Relaxed surfaces of Ag6NiF12 (R-3)

Miller indices refer to the conventional cell with roughly a = 10.1 Å, c = 9.7 Å. A slab's termination, or an adsorbate's site, needn't be the most stable one. Unless it was free, the lattice is the bulk crystal's, which may come from another functional.

A (01-12) slab (18 Ag, 36 F and 3 Ni atoms, net moment 6 μB), relaxed in r2SCAN with the first 19 atoms held:
57
Lattice="6.5669 0 0 0 10.0827 0 0 0 27.3435" pbc="T T F"
Ag 6.207 4.305 11.929
F 1.074 8.759 12.061
F 3.546 3.908 12.21
F 2.928 6.578 12.533
Ag 5.249 7.798 12.614
F 6.12 2.314 12.855
Ag 4.118 1.548 13.204
F 2.005 0.991 13.427
F 1.187 4.638 13.442
Ni 3.046 5.041 13.672
F 4.906 5.444 13.902
F 4.088 9.092 13.916
Ag 1.975 8.535 14.139
F 6.539 7.768 14.488
Ag 0.844 2.285 14.73
F 3.165 3.505 14.811
F 2.546 6.175 15.134
F 5.018 1.324 15.282
Ag 6.452 5.778 15.414
F 0.392 1.092 7.439
Ag 0.431 9.28 8.241
F 4.848 8.877 8.275
F 4.07 1.591 8.609
Ag 6.113 2.517 8.713
F 0.532 7.335 8.981
F 2.304 9.575 9.239
Ag 4.968 6.615 9.278
F 2.97 5.7 9.609
F 5.354 4.254 9.693
Ni 4.1 10.045 9.666
Ag 3.238 3.416 9.98
F 5.89 0.39 10.195
F 1.179 2.701 10.242
Ag 1.92 7.199 10.713
F 4.163 8.491 10.828
F 3.493 1.108 11.126
Ag 1.115 0.757 11.33
F 6.266 6.372 11.414
F 6.394 3.71 15.93
Ag 4.978 9.326 16.014
F 2.6 8.975 16.217
F 1.93 1.592 16.515
Ag 4.173 2.884 16.63
F 4.913 7.381 17.101
F 0.202 9.693 17.148
Ag 2.855 6.666 17.363
Ni 1.992 0.038 17.677
F 3.123 4.383 17.735
F 0.738 5.829 17.65
F 3.789 0.508 18.104
Ag 1.124 3.467 18.065
F 5.561 2.747 18.363
Ag 6.547 7.566 18.631
F 2.022 8.491 18.734
Ag 5.661 0.802 19.103
F 1.245 1.206 19.068
F 5.701 8.991 19.905
